Relaxed point defects in BaAl2H8 (R-3m)

Each is one defect in a periodic cell, named by the atoms that it adds and removes. Nearby atoms may have rearranged, and its site needn't be the most stable one. Unless it was free, the lattice is the bulk crystal's, which may come from another functional.

Si in place of one Al atom (Al11Ba6H48Si, charge -1), loosely relaxed in r2SCAN:
66
Lattice="-2.5901 -7.4771 6.2341 -7.7704 1.4954 6.2341 -7.7704 -1.4954 -6.2341" pbc="T T T"
Ba -7.758 -1.57 -5.785
H -7.705 -2.844 -3.51
Si -7.756 -1.153 -2.327
H -8.895 -1.915 -1.654
H -6.593 -1.871 -1.646
H -10.2 -4.5 -1.527
H -11.574 -2.189 -1.358
H -3.937 -2.126 -1.368
H -9.1 -6.791 -1.222
Ba -7.798 -4.497 -0.187
H -14.232 -2.471 1.096
H -9.114 -2.258 1.136
H -6.45 -2.3 1.143
H -5.158 -4.521 1.195
H -10.444 -4.448 1.205
H -11.722 -6.675 1.313
H -9.039 -6.578 1.334
H -3.894 -2.259 1.315
H -11.665 -2.146 1.347
H -7.791 0.024 1.441
H -2.498 -0.009 1.649
H -13.057 0.08 1.653
Al -10.379 -2.976 1.883
Al -5.199 -3.05 1.877
Al -15.516 -2.964 2.04
Al -12.941 -7.421 2.089
Al -7.808 -7.326 2.085
H -7.725 -4.537 2.547
H -12.939 -4.578 2.61
H -10.291 0.236 2.731
H -5.169 0.186 2.712
H -15.499 -3.649 3.536
H -5.307 -3.058 3.48
H -10.255 -2.986 3.488
H -13.13 -7.144 3.662
H -7.607 -7.04 3.656
Al -2.559 -4.567 4.241
Al -13.004 -4.492 4.212
Al -7.759 -4.522 4.156
Al -5.156 0.027 4.317
Al -10.345 0.095 4.335
H -13.086 -2.956 4.753
H -7.781 -3.006 4.758
H -6.4 -0.86 4.835
H -9.057 -5.208 4.866
H -6.492 -5.199 4.914
H -11.673 -5.133 4.913
H -3.925 -5.112 4.917
H -9.116 -0.782 4.915
H -10.376 -7.501 5.045
H -14.209 -5.248 4.997
H -15.56 -7.538 5.14
H -5.147 -7.466 5.146
Ba -10.215 -3.006 6.217
Ba -5.319 -3.047 6.208
Ba -12.914 -7.385 6.275
Ba -7.844 -7.421 6.264
H -9.101 -0.983 7.445
H -14.277 -5.253 7.507
H -6.475 -5.333 7.521
H -7.752 -2.993 7.451
H -9.083 -5.271 7.555
H -11.636 -5.227 7.568
Al -10.371 -5.944 8.298
H -10.35 -3.23 8.869
H -10.366 -5.909 9.906

Si in place of one Al atom (Al11Ba6H48Si, charge -2, atomic moments summing to 0.2 μB), loosely relaxed in r2SCAN:
66
Lattice="-2.5901 -7.4771 6.2341 -7.7704 1.4954 6.2341 -7.7704 -1.4954 -6.2341" pbc="T T T"
Ba -7.743 -1.505 -5.629
H -7.742 -2.867 -3.479
Si -7.791 -1.064 -2.35
H -10.187 -4.468 -1.555
H -6.647 -1.823 -1.617
H -8.873 -1.859 -1.534
H -3.895 -2.126 -1.381
H -9.079 -6.757 -1.254
H -11.617 -2.215 -1.344
Ba -7.789 -4.466 -0.206
H -14.231 -2.48 1.125
H -10.453 -4.479 1.201
H -5.092 -4.486 1.153
H -9.125 -2.287 1.161
H -6.484 -2.32 1.154
H -11.739 -6.674 1.317
H -6.573 -6.721 1.302
H -9.038 -6.571 1.28
H -3.927 -2.192 1.312
H -11.68 -2.186 1.357
H -7.784 0.017 1.38
H -2.569 -0.039 1.601
H -12.942 0.07 1.579
Al -10.392 -3.012 1.887
Al -5.205 -3.034 1.865
Al -15.532 -2.963 2.045
Al -7.88 -7.363 2.127
Al -12.891 -7.485 2.161
H -7.701 -4.529 2.537
H -12.935 -4.604 2.61
H -5.237 0.153 2.711
H -10.236 0.252 2.714
H -15.486 -3.677 3.525
H -5.325 -3.086 3.468
H -10.29 -3.047 3.493
H -13.348 -7.243 3.696
H -7.498 -7.009 3.668
Al -7.719 -4.532 4.145
Al -12.979 -4.469 4.206
Al -2.542 -4.537 4.222
Al -5.185 0.02 4.319
Al -10.315 0.122 4.319
H -7.8 -3.017 4.743
H -13.04 -2.925 4.715
H -6.423 -0.879 4.842
H -10.372 -7.372 4.945
H -9.005 -5.23 4.869
H -6.436 -5.165 4.91
H -11.651 -5.127 4.89
H -3.908 -5.079 4.899
H -9.091 -0.762 4.9
H -14.186 -5.208 5.002
H -5.151 -7.438 5.115
H -15.603 -7.558 5.161
Ba -12.984 -7.386 6.249
Ba -7.789 -7.405 6.237
Ba -5.319 -3.075 6.236
Ba -10.191 -2.997 6.197
H -7.772 -2.989 7.442
H -9.111 -0.984 7.436
H -9.09 -5.268 7.517
H -11.637 -5.224 7.529
H -6.421 -5.337 7.554
Al -10.376 -5.96 8.249
H -10.337 -3.206 8.85
H -10.371 -5.914 9.855
